Relaxed point defects in Ho3CuSiSe7 (P63)

Each is one defect in a periodic cell, named by the atoms that it adds and removes. Nearby atoms may have rearranged, and its site needn't be the most stable one. Unless it was free, the lattice is the bulk crystal's, which may come from another functional.

Ho in place of one Cu atom (Cu3Ho13Se28Si4, charge +1, atomic moments summing to 0.7 μB), loosely relaxed in r2SCAN:
48
Lattice="10.2237 0 0 5.1118 8.854 0 0 0 12.0835" pbc="T T T"
Se 8.052 0.931 0.203
Se 5.375 6.509 0.161
Se 1.907 1.399 0.26
Se 11.859 4.616 1.499
Se 8.282 5.104 1.518
Se 10.5 7.965 1.479
Ho 5.098 8.804 1.557
Se 5.113 2.942 1.681
Si 10.216 5.904 2.432
Ho 5.502 5.585 2.932
Ho 7.184 1.292 2.978
Ho 2.661 1.994 3.006
Se 9.993 2.227 3.318
Se 13.474 7.508 3.305
Se 7.209 7.948 3.284
Cu 5.111 8.795 4.335
Se 4.86 0.869 4.547
Se 3.482 4.239 4.544
Se 7.07 3.765 4.575
Se 10.218 5.9 4.689
Si 5.135 2.953 5.481
Ho 9.806 3.158 6.042
Ho 12.768 6.933 6.011
Ho 8.045 7.598 6.019
Se 8.097 0.925 6.313
Se 1.906 1.4 6.292
Se 5.364 6.571 6.311
Cu 0.026 0.033 6.777
Se 11.885 4.649 7.533
Se 10.471 7.989 7.526
Se 8.282 5.089 7.57
Se 5.113 2.964 7.74
Si 10.216 5.915 8.434
Ho 7.266 1.253 9.024
Ho 2.565 1.956 9
Ho 5.525 5.698 9.036
Se 9.967 2.305 9.268
Se 13.429 7.456 9.293
Se 7.254 7.949 9.258
Cu 15.316 8.832 9.439
Se 4.85 0.86 10.555
Se 7.048 3.755 10.592
Se 3.456 4.208 10.564
Se 10.207 5.884 10.706
Si 5.115 2.934 11.493
Ho 12.702 6.838 11.949
Ho 8.138 7.608 11.946
Ho 9.784 3.206 11.97

Ho in place of one Si atom (Cu4Ho13Se28Si3, charge -1), loosely relaxed in r2SCAN:
48
Lattice="10.2237 0 0 5.1118 8.854 0 0 0 12.0835" pbc="T T T"
Ho 9.826 3.175 0.008
Ho 12.752 6.928 0.004
Ho 8.052 7.593 0.022
Se 8.117 0.947 0.22
Se 1.902 1.355 0.226
Se 5.331 6.552 0.218
Cu 0.015 0.01 0.358
Se 12.084 4.513 1.39
Se 8.087 4.975 1.439
Se 10.484 8.238 1.377
Se 5.11 2.958 1.693
Ho 10.235 5.931 2.634
Ho 7.242 1.256 2.935
Ho 2.568 1.965 2.949
Ho 5.532 5.66 2.947
Se 9.974 2.321 3.321
Se 13.393 7.457 3.35
Se 7.26 7.899 3.307
Cu 15.312 8.827 3.438
Se 4.857 0.87 4.531
Se 3.468 4.21 4.544
Se 7.05 3.76 4.575
Se 10.218 5.887 5.212
Si 5.122 2.937 5.469
Ho 9.838 3.154 6.168
Ho 12.759 6.945 6.166
Ho 8.038 7.585 6.163
Se 8.086 0.923 6.335
Se 1.904 1.393 6.335
Se 5.366 6.542 6.325
Cu 0.019 0.017 6.455
Se 5.108 2.944 7.723
Se 11.909 4.623 7.718
Se 8.256 5.071 7.741
Se 10.468 8.021 7.705
Si 10.213 5.912 8.579
Ho 7.264 1.225 9.07
Ho 2.548 1.969 9.074
Ho 5.557 5.7 9.078
Se 9.951 2.298 9.319
Se 13.445 7.446 9.341
Se 7.252 7.949 9.321
Cu 15.318 8.831 9.463
Se 4.839 0.909 10.54
Se 3.506 4.222 10.545
Se 7.042 3.733 10.577
Se 10.215 5.904 10.83
Si 5.127 2.948 11.516

Cu in place of one Se atom (Cu5Ho12Se27Si4, charge +1), relaxed in r2SCAN:
48
Lattice="10.2237 0 0 5.1118 8.854 0 0 0 12.0835" pbc="T T T"
Ho 9.886 3.103 0.042
Ho 12.771 6.882 0.093
Se 8.163 0.842 0.316
Se 1.913 1.42 0.324
Se 5.69 6.452 0.4
Cu 5.211 8.763 0.509
Cu 7.868 5.245 1.175
Se 10.43 7.934 1.52
Se 11.773 4.639 1.576
Se 5.131 2.979 1.777
Si 9.877 5.796 2.29
Ho 7.262 1.259 3.04
Ho 2.537 1.9 3.096
Ho 5.383 5.768 3.237
Se 9.925 2.308 3.259
Se 13.379 7.459 3.281
Se 7.225 7.904 3.349
Cu 15.289 8.828 3.379
Se 4.876 0.873 4.588
Se 7.053 3.799 4.568
Se 3.416 4.175 4.633
Se 10.065 5.858 4.611
Si 5.141 2.949 5.512
Ho 9.783 3.18 6.002
Ho 12.723 6.918 6.01
Ho 8.034 7.588 6.087
Se 8.078 0.921 6.329
Se 1.867 1.402 6.284
Se 5.324 6.537 6.311
Cu 10.221 0.012 6.412
Se 11.86 4.655 7.561
Se 10.486 7.949 7.586
Se 8.271 5.053 7.656
Se 5.185 2.963 7.782
Si 10.203 5.89 8.53
Ho 2.598 2.006 8.995
Ho 7.405 1.243 9.107
Ho 5.589 5.711 9.074
Se 7.309 7.988 9.23
Se 10.027 2.311 9.382
Se 13.502 7.455 9.453
Cu 5.156 8.837 9.517
Se 4.927 0.947 10.579
Se 3.532 4.255 10.642
Se 7.144 3.819 10.838
Se 10.229 5.889 10.804
Si 5.154 2.976 11.607
Ho 8.207 7.843 11.917

Cu in place of one Se atom (Cu5Ho12Se27Si4, charge +3), loosely relaxed in r2SCAN:
48
Lattice="10.2237 0 0 5.1118 8.854 0 0 0 12.0835" pbc="T T T"
Se 5.38 6.561 0.242
Se 8.1 0.911 0.254
Cu 0.026 0.015 0.425
Se 1.911 1.382 0.366
Se 8.214 4.991 1.413
Se 10.433 8.035 1.51
Se 11.875 4.676 1.621
Se 5.097 2.929 1.743
Si 10.148 5.949 2.297
Ho 7.33 1.242 2.995
Ho 5.355 5.652 2.955
Ho 2.607 1.894 3.118
Se 10.014 2.251 3.385
Se 13.376 7.443 3.393
Se 7.281 7.816 3.428
Cu 8.322 5.677 3.75
Cu 5.088 8.764 3.675
Se 4.935 0.894 4.595
Se 7.127 3.739 4.576
Se 3.47 4.223 4.605
Si 5.13 2.967 5.544
Ho 9.769 3.014 6.194
Ho 12.96 6.936 6.232
Se 1.894 1.437 6.316
Ho 7.993 7.745 6.293
Se 8.083 0.886 6.386
Se 5.441 6.539 6.371
Cu 0.035 0.009 6.521
Se 11.872 4.639 7.498
Se 8.334 5.105 7.532
Se 10.518 7.945 7.529
Se 5.149 2.968 7.797
Si 10.246 5.894 8.487
Ho 7.298 1.215 9.132
Ho 2.57 1.981 9.065
Ho 5.535 5.688 9.13
Se 9.978 2.309 9.3
Se 13.479 7.442 9.335
Se 7.283 7.963 9.275
Cu 5.126 8.844 9.432
Se 4.869 0.863 10.623
Se 7.065 3.777 10.678
Se 3.438 4.205 10.657
Se 10.238 5.879 10.757
Si 5.115 2.944 11.557
Ho 9.874 3.091 12.035
Ho 8.055 7.649 11.989
Ho 12.768 6.924 12.052

Cu in place of one Se atom (Cu5Ho12Se27Si4, charge -1), loosely relaxed in r2SCAN:
48
Lattice="10.2237 0 0 5.1118 8.854 0 0 0 12.0835" pbc="T T T"
Se 8.085 0.786 0.142
Ho 9.735 3.103 0.14
Ho 12.747 6.841 0.053
Ho 8.084 7.663 0.092
Se 1.878 1.362 0.328
Se 5.462 6.473 0.33
Cu 5.134 8.792 0.408
Se 10.475 7.952 1.529
Se 11.816 4.639 1.591
Se 5.018 3.004 1.75
Cu 8.209 4.175 2.122
Si 9.916 5.804 2.394
Ho 7.322 1.486 2.811
Ho 2.568 1.904 3.062
Ho 5.357 5.755 3.094
Se 13.422 7.551 3.324
Se 7.297 7.836 3.273
Se 10.055 2.292 3.391
Cu 5.159 8.818 3.441
Se 4.969 0.916 4.529
Se 7.087 3.878 4.556
Se 3.439 4.2 4.621
Se 10.225 5.905 4.729
Si 5.164 2.973 5.49
Ho 12.749 6.983 6.05
Ho 8.08 7.549 6.029
Ho 9.846 3.165 6.095
Se 1.947 1.358 6.347
Se 5.362 6.555 6.326
Se 8.109 0.96 6.404
Cu 0.029 0.027 6.458
Se 11.87 4.678 7.612
Se 10.454 7.988 7.619
Se 8.277 5.083 7.654
Se 5.168 2.966 7.767
Si 10.193 5.918 8.56
Ho 2.563 1.939 9.076
Ho 5.555 5.704 9.096
Ho 7.349 1.254 9.164
Se 9.996 2.317 9.38
Se 13.463 7.432 9.371
Se 7.27 7.941 9.395
Cu 5.112 8.833 9.488
Se 4.86 0.92 10.621
Se 3.466 4.226 10.604
Se 7.063 3.792 10.722
Se 10.175 5.893 10.833
Si 5.113 2.981 11.576

Cu in place of one Se atom (Cu5Ho12Se27Si4, charge -3), loosely relaxed in r2SCAN:
48
Lattice="10.2237 0 0 5.1118 8.854 0 0 0 12.0835" pbc="T T T"
Se 8.052 0.941 0.003
Ho 9.704 3.238 0.034
Ho 12.707 6.981 0.119
Ho 8.204 7.758 0.096
Se 1.91 1.444 0.182
Se 5.351 6.892 0.382
Cu 10.129 0.626 1.244
Se 8.197 5.246 1.519
Se 10.541 8.097 1.493
Se 11.841 4.574 1.584
Se 5.068 3.028 1.685
Ho 7.212 1.103 2.664
Si 9.959 4.577 2.913
Ho 2.42 1.942 2.982
Ho 5.59 5.739 2.954
Cu 9.84 2.379 3.091
Se 13.481 7.433 3.361
Se 7.22 7.975 3.404
Cu 10.169 0.156 3.656
Se 4.882 0.855 4.488
Se 7.154 3.633 4.453
Se 3.549 4.195 4.538
Se 10.209 5.997 4.725
Si 5.197 2.89 5.437
Ho 9.905 3.158 5.896
Ho 12.79 6.961 6.024
Ho 8.079 7.621 6.075
Se 5.393 6.536 6.311
Cu 0.067 0.032 6.366
Se 8.14 0.931 6.399
Se 1.965 1.405 6.398
Se 11.908 4.65 7.571
Se 8.302 5.08 7.614
Se 10.507 7.98 7.574
Se 5.184 2.966 7.71
Si 10.232 5.905 8.499
Ho 5.572 5.787 9.048
Ho 7.354 1.279 9.12
Ho 2.539 2.023 9.116
Se 9.985 2.35 9.345
Se 7.301 7.979 9.333
Cu 0.032 0.021 9.389
Se 13.489 7.478 9.371
Se 4.845 0.982 10.534
Se 7.035 3.856 10.613
Se 3.51 4.339 10.604
Se 10.242 5.947 10.768
Si 5.118 3.021 11.533

Cu in place of one Se atom (Cu5Ho12Se27Si4, charge +2, atomic moments summing to 0.6 μB), relaxed in r2SCAN:
48
Lattice="10.2237 0 0 5.1118 8.854 0 0 0 12.0835" pbc="T T T"
Se 8.106 0.91 0.243
Se 5.374 6.559 0.239
Cu 0.031 0.014 0.419
Se 1.916 1.376 0.352
Se 8.257 5.048 1.438
Se 10.468 8.003 1.528
Se 11.872 4.651 1.604
Se 5.097 2.928 1.722
Si 10.202 5.944 2.491
Ho 5.402 5.653 2.941
Ho 7.301 1.221 2.961
Ho 2.59 1.929 3.083
Se 9.993 2.243 3.366
Se 13.384 7.433 3.397
Se 7.269 7.827 3.422
Cu 5.086 8.762 3.655
Cu 8.357 5.689 3.836
Se 4.918 0.908 4.574
Se 7.119 3.728 4.565
Se 3.479 4.234 4.592
Si 5.125 2.972 5.536
Ho 9.758 3.024 6.161
Ho 12.951 6.939 6.21
Se 1.89 1.436 6.315
Ho 7.978 7.724 6.266
Se 8.082 0.887 6.39
Se 5.426 6.539 6.388
Cu 0.031 0.013 6.519
Se 11.86 4.64 7.475
Se 8.321 5.094 7.54
Se 10.507 7.941 7.505
Se 5.148 2.968 7.785
Si 10.237 5.894 8.474
Ho 7.304 1.23 9.134
Ho 2.571 1.97 9.061
Ho 5.53 5.697 9.14
Se 9.985 2.31 9.316
Se 13.463 7.444 9.338
Se 7.279 7.957 9.296
Cu 5.118 8.839 9.443
Se 4.86 0.867 10.604
Se 3.439 4.206 10.634
Se 7.056 3.765 10.659
Se 10.24 5.881 10.744
Si 5.113 2.941 11.541
Ho 8.085 7.633 12.026
Ho 9.867 3.119 12.068
Ho 12.761 6.907 12.066

Cu in place of one Se atom (Cu5Ho12Se27Si4, charge -2, atomic moments summing to 0.6 μB), loosely relaxed in r2SCAN:
48
Lattice="10.2237 0 0 5.1118 8.854 0 0 0 12.0835" pbc="T T T"
Se 8.068 0.965 0.056
Ho 12.724 6.979 0.13
Ho 8.192 7.715 0.096
Se 1.917 1.42 0.206
Se 5.372 6.862 0.367
Cu 10.14 0.632 1.253
Se 8.238 5.154 1.543
Se 10.528 8.08 1.495
Se 11.84 4.547 1.589
Se 5.076 3.01 1.683
Ho 7.149 1.069 2.702
Ho 5.589 5.717 2.95
Ho 2.504 1.932 2.958
Si 10.004 4.612 2.968
Cu 9.858 2.374 3.14
Se 13.465 7.4 3.332
Se 7.222 7.957 3.386
Cu 10.153 0.103 3.624
Se 4.862 0.853 4.513
Se 7.138 3.645 4.464
Se 3.546 4.196 4.534
Se 10.222 6.035 4.747
Si 5.188 2.899 5.447
Ho 9.866 3.224 5.937
Ho 12.797 6.962 6.023
Ho 8.062 7.644 6.08
Se 1.917 1.439 6.328
Se 5.391 6.542 6.317
Cu 0.053 0.029 6.379
Se 8.136 0.939 6.351
Se 11.91 4.667 7.575
Se 8.303 5.102 7.622
Se 10.508 7.998 7.57
Se 5.175 2.975 7.715
Si 10.238 5.928 8.504
Ho 7.34 1.286 9.091
Ho 2.56 2.03 9.066
Ho 5.555 5.804 9.072
Se 9.987 2.366 9.304
Se 7.293 8.003 9.316
Cu 10.245 0.04 9.388
Se 13.478 7.5 9.387
Se 4.85 0.971 10.53
Se 7.036 3.855 10.611
Se 3.499 4.32 10.609
Se 10.25 5.952 10.773
Si 5.12 3.009 11.525
Ho 9.741 3.24 12.046

Cu in place of one Se atom (Cu5Ho12Se27Si4, charge -4, atomic moments summing to 0.7 μB), loosely relaxed in r2SCAN:
48
Lattice="10.2237 0 0 5.1118 8.854 0 0 0 12.0835" pbc="T T T"
Se 8.066 0.969 0.048
Ho 9.753 3.24 0.05
Se 1.93 1.428 0.149
Ho 12.721 7.012 0.135
Ho 8.22 7.739 0.116
Se 5.367 6.866 0.377
Cu 10.146 0.652 1.275
Se 11.887 4.638 1.535
Se 8.24 5.216 1.531
Se 10.544 8.12 1.493
Se 5.077 3.028 1.682
Ho 7.245 1.146 2.748
Ho 2.344 1.996 2.94
Si 10.027 4.508 2.92
Ho 5.602 5.734 2.951
Cu 9.828 2.351 3.136
Se 13.483 7.425 3.328
Se 7.226 7.975 3.384
Cu 10.165 0.138 3.692
Se 4.859 0.889 4.499
Se 7.144 3.629 4.478
Se 3.508 4.234 4.517
Se 10.222 5.997 4.694
Si 5.153 2.934 5.45
Ho 9.832 3.119 5.811
Ho 12.777 6.918 5.976
Ho 8.077 7.629 6.048
Se 5.39 6.53 6.308
Cu 0.045 0.026 6.37
Se 8.103 0.896 6.431
Se 1.951 1.388 6.417
Se 11.888 4.63 7.551
Se 8.293 5.075 7.591
Se 10.508 7.966 7.553
Se 5.144 2.973 7.734
Si 10.225 5.896 8.48
Ho 5.573 5.783 9.048
Ho 7.36 1.285 9.137
Ho 2.544 2.018 9.122
Se 7.305 7.972 9.34
Cu 0.036 0.017 9.39
Se 9.986 2.345 9.361
Se 13.488 7.484 9.391
Se 4.86 0.984 10.537
Se 7.046 3.864 10.613
Se 3.515 4.339 10.598
Se 10.248 5.954 10.752
Si 5.129 3.028 11.532

Cu in place of one Ho atom (Cu5Ho11Se28Si4, charge -2), loosely relaxed in r2SCAN:
48
Lattice="10.2237 0 0 5.1118 8.854 0 0 0 12.0835" pbc="T T T"
Ho 12.723 6.975 0.047
Ho 7.985 7.546 0.091
Se 8.028 0.883 0.204
Se 5.301 6.541 0.282
Cu 10.184 0.03 0.401
Se 1.912 1.296 0.358
Se 11.864 4.622 1.523
Se 8.205 5.03 1.574
Se 10.41 7.923 1.57
Se 5.084 2.942 1.696
Si 10.135 5.816 2.424
Ho 7.353 1.316 2.878
Ho 2.526 1.932 3.003
Ho 5.581 5.7 2.998
Se 13.424 7.501 3.343
Se 7.244 7.94 3.337
Se 9.983 2.299 3.434
Cu 15.321 8.833 3.551
Se 4.928 0.89 4.513
Se 3.498 4.212 4.548
Se 7.061 3.762 4.6
Se 10.22 5.872 4.71
Si 5.142 2.939 5.502
Ho 12.772 6.986 6.046
Ho 8.073 7.582 6.034
Ho 9.85 3.125 6.147
Se 5.371 6.551 6.315
Se 1.954 1.366 6.35
Cu 0.043 0.021 6.538
Se 8.115 0.943 6.481
Se 11.896 4.711 7.569
Se 8.306 5.102 7.633
Se 10.465 8.02 7.551
Se 5.13 2.95 7.766
Si 10.228 5.971 8.518
Ho 2.556 1.896 9.075
Ho 5.504 5.712 9.072
Ho 7.379 1.3 9.254
Se 10.043 2.37 9.396
Se 13.476 7.469 9.37
Se 7.245 7.906 9.378
Cu 10.231 0.038 9.492
Se 4.856 0.87 10.601
Se 6.977 3.824 10.645
Se 3.387 4.185 10.595
Se 10.232 5.966 10.757
Cu 11.277 3.66 11.244
Si 5.096 2.94 11.521

Cu in place of one Ho atom (Cu5Ho11Se28Si4, charge -1, atomic moments summing to 0.8 μB), loosely relaxed in r2SCAN:
48
Lattice="10.2237 0 0 5.1118 8.854 0 0 0 12.0835" pbc="T T T"
Ho 12.746 6.978 0.017
Ho 7.987 7.596 0.089
Se 8.021 0.878 0.184
Se 5.318 6.554 0.282
Cu 10.179 0.03 0.411
Se 1.806 1.408 0.355
Se 11.869 4.641 1.53
Se 8.204 5.05 1.528
Se 10.422 7.935 1.541
Se 5.06 2.95 1.699
Si 10.102 5.849 2.421
Ho 7.332 1.315 2.87
Ho 5.594 5.705 3.014
Ho 2.52 1.966 3.064
Se 13.417 7.496 3.332
Se 7.25 7.977 3.288
Se 9.97 2.297 3.408
Cu 15.311 8.831 3.525
Se 4.936 0.885 4.523
Se 7.077 3.758 4.588
Se 3.509 4.235 4.559
Se 10.232 5.872 4.696
Si 5.157 2.941 5.493
Ho 8.093 7.579 6.012
Ho 9.841 3.129 6.104
Ho 12.798 6.987 6.058
Se 1.957 1.365 6.324
Se 5.4 6.56 6.305
Cu 0.051 0.023 6.535
Se 8.131 0.949 6.506
Se 11.92 4.675 7.549
Se 8.313 5.087 7.624
Se 10.475 7.99 7.582
Se 5.147 2.947 7.756
Si 10.249 5.914 8.5
Ho 2.588 1.902 9.023
Ho 5.515 5.698 9.067
Ho 7.364 1.294 9.274
Se 10.067 2.365 9.436
Se 13.491 7.469 9.354
Se 7.264 7.903 9.381
Cu 0.025 0.031 9.549
Se 4.82 0.87 10.608
Se 3.387 4.184 10.591
Se 6.973 3.819 10.653
Se 10.258 5.865 10.764
Cu 11.115 3.568 11.441
Si 5.085 2.948 11.521

Cu in place of one Si atom (Cu5Ho12Se28Si3, charge -3), loosely relaxed in r2SCAN:
48
Lattice="10.2237 0 0 5.1118 8.854 0 0 0 12.0835" pbc="T T T"
Se 1.96 1.318 0.238
Ho 9.877 3.277 0.229
Se 5.275 6.546 0.242
Ho 12.629 6.925 0.232
Se 8.141 0.999 0.256
Ho 8.135 7.477 0.259
Cu 0.034 0.021 0.406
Se 12.017 4.564 1.539
Se 10.481 8.152 1.549
Se 8.142 5 1.567
Se 5.11 2.948 1.665
Cu 10.208 5.908 2.346
Ho 7.231 1.224 2.908
Ho 2.564 2.002 2.895
Ho 5.563 5.658 2.899
Se 9.975 2.302 3.281
Se 13.438 7.46 3.304
Se 7.248 7.928 3.268
Cu 15.321 8.832 3.394
Se 4.855 0.886 4.522
Se 3.481 4.21 4.535
Se 7.043 3.756 4.569
Se 10.208 5.894 4.783
Si 5.122 2.94 5.484
Ho 9.856 3.255 5.998
Ho 12.639 6.913 5.987
Ho 8.098 7.505 5.996
Se 8.104 0.944 6.34
Se 5.329 6.55 6.346
Se 1.918 1.368 6.358
Cu 0.021 0.022 6.471
Se 11.888 4.649 7.636
Se 10.445 7.998 7.627
Se 5.103 2.946 7.736
Se 8.283 5.075 7.664
Si 10.213 5.916 8.551
Ho 7.333 1.268 9.081
Ho 2.549 1.882 9.103
Ho 5.49 5.745 9.103
Se 9.995 2.317 9.435
Se 7.245 7.905 9.442
Se 13.399 7.48 9.466
Cu 15.312 8.831 9.556
Se 4.908 0.89 10.543
Se 3.466 4.18 10.547
Se 7.028 3.788 10.577
Se 10.218 5.903 10.827
Si 5.128 2.946 11.482

Cu in place of one Si atom (Cu5Ho12Se28Si3, charge -2, atomic moments summing to 0.8 μB), loosely relaxed in r2SCAN:
48
Lattice="10.2237 0 0 5.1118 8.854 0 0 0 12.0835" pbc="T T T"
Se 1.952 1.333 0.247
Ho 9.87 3.242 0.187
Ho 12.663 6.921 0.2
Ho 8.105 7.515 0.214
Se 8.139 0.982 0.257
Se 5.327 6.545 0.251
Cu 0.035 0.016 0.395
Se 12.009 4.577 1.541
Se 8.172 4.996 1.62
Se 10.488 8.132 1.554
Se 5.104 2.954 1.676
Cu 10.216 5.911 2.382
Ho 7.231 1.233 2.921
Ho 2.555 1.988 2.921
Ho 5.549 5.665 2.937
Se 9.963 2.302 3.27
Se 13.434 7.46 3.29
Se 7.245 7.932 3.261
Cu 15.317 8.833 3.373
Se 4.849 0.888 4.53
Se 3.471 4.207 4.543
Se 7.032 3.752 4.584
Se 10.17 5.904 4.76
Si 5.113 2.936 5.503
Ho 9.822 3.216 6.002
Ho 12.684 6.923 5.989
Ho 8.065 7.55 6.009
Se 8.092 0.936 6.341
Se 5.333 6.55 6.332
Se 1.901 1.382 6.351
Cu 0.014 0.021 6.466
Se 11.868 4.661 7.598
Se 10.451 7.991 7.603
Se 8.278 5.078 7.653
Se 5.104 2.944 7.76
Si 10.206 5.92 8.541
Ho 7.345 1.262 9.096
Ho 2.558 1.882 9.099
Ho 5.504 5.733 9.095
Se 10.003 2.316 9.425
Se 7.255 7.908 9.427
Se 13.416 7.471 9.459
Cu 5.098 8.831 9.541
Se 3.475 4.184 10.549
Se 4.916 0.877 10.569
Se 7.053 3.793 10.615
Se 10.216 5.905 10.817
Si 5.135 2.944 11.493

Si in place of one Se atom (Cu4Ho12Se27Si5, charge -2), relaxed in r2SCAN:
48
Lattice="10.2237 0 0 5.1118 8.854 0 0 0 12.0835" pbc="T T T"
Ho 9.758 3.221 0.087
Ho 12.716 6.903 0.059
Ho 8.046 7.465 0.131
Se 8.07 0.9 0.222
Se 5.293 6.553 0.218
Se 1.905 1.362 0.29
Cu 10.231 0.024 0.388
Se 11.878 4.65 1.581
Si 8.118 4.94 1.584
Se 10.469 7.949 1.569
Se 5.062 2.924 1.695
Si 10.007 5.799 2.437
Ho 7.314 1.354 2.929
Ho 5.635 5.685 2.93
Ho 2.548 1.97 2.993
Se 13.459 7.526 3.313
Se 7.306 7.952 3.292
Se 10.007 2.292 3.351
Cu 5.156 8.828 3.487
Se 4.906 0.915 4.529
Se 3.504 4.236 4.543
Se 7.067 3.799 4.584
Se 10.279 5.932 4.768
Si 5.149 2.968 5.507
Ho 12.775 6.958 6.017
Ho 8.08 7.595 6.024
Ho 9.841 3.192 6.062
Se 8.106 0.957 6.348
Se 5.382 6.556 6.339
Se 1.925 1.39 6.363
Cu 0.029 0.026 6.464
Se 11.899 4.661 7.591
Se 8.301 5.113 7.629
Se 10.477 8.015 7.581
Se 5.096 2.957 7.771
Si 10.239 5.938 8.52
Ho 7.287 1.251 9.084
Ho 2.532 1.918 9.115
Ho 5.52 5.732 9.106
Se 9.958 2.311 9.348
Se 13.419 7.453 9.364
Se 7.246 7.933 9.382
Cu 15.308 8.834 9.474
Se 4.866 0.876 10.591
Se 7.032 3.771 10.621
Se 3.452 4.206 10.601
Se 10.205 5.897 10.781
Si 5.114 2.938 11.524

Si in place of one Se atom (Cu4Ho12Se27Si5, charge -1, atomic moments summing to 0.5 μB), relaxed in r2SCAN:
48
Lattice="10.2237 0 0 5.1118 8.854 0 0 0 12.0835" pbc="T T T"
Ho 12.722 6.904 0.029
Ho 9.81 3.14 0.083
Ho 8 7.54 0.128
Se 8.068 0.892 0.234
Se 5.312 6.55 0.223
Se 1.911 1.356 0.298
Cu 10.226 0.019 0.384
Se 10.448 7.931 1.546
Se 11.908 4.647 1.567
Se 5.082 2.93 1.7
Si 8.127 4.851 1.667
Si 10.077 5.81 2.438
Ho 7.325 1.342 2.948
Ho 5.574 5.717 2.945
Ho 2.566 1.971 3.017
Se 10.008 2.306 3.331
Se 13.443 7.522 3.314
Se 7.29 7.952 3.274
Cu 5.139 8.836 3.467
Se 4.914 0.914 4.532
Se 7.084 3.82 4.567
Se 3.498 4.245 4.556
Se 10.262 5.916 4.746
Si 5.153 2.977 5.488
Ho 12.772 6.962 6.038
Ho 8.059 7.592 6.024
Ho 9.835 3.187 6.065
Se 8.096 0.957 6.344
Se 1.922 1.393 6.345
Se 5.373 6.568 6.332
Cu 0.021 0.037 6.459
Se 11.878 4.67 7.604
Se 8.282 5.104 7.627
Se 10.453 7.999 7.59
Se 5.124 2.969 7.754
Si 10.204 5.926 8.535
Ho 7.298 1.265 9.084
Ho 2.551 1.92 9.086
Ho 5.524 5.727 9.093
Se 9.973 2.311 9.353
Se 13.42 7.459 9.353
Se 7.247 7.939 9.388
Cu 15.31 8.834 9.475
Se 4.875 0.886 10.591
Se 7.046 3.789 10.64
Se 3.458 4.203 10.595
Se 10.18 5.893 10.807
Si 5.124 2.948 11.527

Si in place of one Ho atom (Cu4Ho11Se28Si5, charge +1), loosely relaxed in r2SCAN:
48
Lattice="10.2237 0 0 5.1118 8.854 0 0 0 12.0835" pbc="T T T"
Ho 8.047 7.62 0.04
Ho 12.846 6.773 0.108
Se 2.016 1.321 0.273
Se 5.382 6.608 0.319
Cu 10.234 0.094 0.449
Se 8.319 1.387 0.352
Se 11.95 4.557 1.501
Se 8.383 5.004 1.476
Se 10.564 7.964 1.471
Se 5.16 2.969 1.75
Si 10.356 5.86 2.398
Ho 2.572 1.916 2.948
Ho 7.373 1.36 3.103
Ho 5.44 5.705 3.064
Se 13.455 7.525 3.253
Se 7.292 7.857 3.27
Se 10.046 2.304 3.419
Cu 5.164 8.835 3.434
Se 4.86 0.879 4.558
Se 7.015 3.814 4.626
Se 3.413 4.19 4.564
Se 10.205 5.893 4.665
Si 5.084 2.951 5.508
Ho 12.704 6.921 5.961
Ho 8.022 7.637 6.036
Ho 9.847 3.153 6.059
Se 8.059 0.931 6.31
Se 5.298 6.581 6.266
Se 1.88 1.382 6.489
Cu 10.204 0.039 6.553
Se 11.879 4.67 7.605
Se 8.247 5.099 7.56
Se 10.438 7.974 7.602
Se 5.061 2.977 7.774
Si 10.166 5.884 8.474
Ho 7.237 1.251 8.984
Ho 5.415 5.83 8.986
Ho 2.542 1.924 9.21
Se 7.195 7.949 9.364
Se 9.903 2.377 9.502
Se 13.382 7.518 9.483
Cu 10.167 0.041 9.667
Se 6.932 3.829 10.509
Se 4.938 0.859 10.623
Se 3.501 4.238 10.628
Se 10.085 5.769 10.77
Si 5.076 2.904 11.603
Si 9.019 3.545 11.565

Si in place of one Cu atom (Cu3Ho12Se28Si5, charge +3), relaxed in r2SCAN:
48
Lattice="10.2237 0 0 5.1118 8.854 0 0 0 12.0835" pbc="T T T"
Se 8.297 0.864 0.423
Se 1.727 1.254 0.433
Se 5.344 6.743 0.405
Si 5.132 8.853 1.305
Se 11.862 4.614 1.511
Se 8.273 5.108 1.549
Se 10.503 7.981 1.51
Se 5.111 2.945 1.732
Si 10.218 5.909 2.452
Ho 7.226 1.255 3.125
Ho 2.593 1.984 3.134
Ho 5.546 5.63 3.124
Se 9.95 2.321 3.282
Se 13.434 7.427 3.283
Se 7.281 7.928 3.254
Cu 5.105 8.829 3.626
Se 4.843 0.862 4.583
Se 7.059 3.75 4.626
Se 3.469 4.227 4.594
Se 10.214 5.892 4.704
Si 5.12 2.937 5.512
Ho 12.756 6.897 6.046
Ho 9.791 3.169 6.072
Ho 8.071 7.617 6.062
Se 8.074 0.897 6.214
Se 1.88 1.412 6.217
Se 5.388 6.551 6.202
Cu 0.013 0.017 6.34
Se 11.884 4.635 7.567
Se 8.275 5.094 7.6
Se 10.481 7.994 7.559
Se 5.1 2.945 7.762
Si 10.216 5.913 8.443
Ho 7.258 1.229 8.944
Ho 2.55 1.95 8.941
Ho 5.531 5.683 8.939
Se 9.95 2.296 9.281
Se 13.45 7.448 9.326
Se 7.242 7.942 9.283
Cu 15.315 8.834 9.365
Se 4.853 0.874 10.622
Se 3.468 4.205 10.632
Se 7.047 3.75 10.651
Se 10.228 5.908 10.709
Si 5.12 2.937 11.563
Ho 9.778 3.32 11.973
Ho 12.673 6.828 11.997
Ho 8.203 7.558 11.977
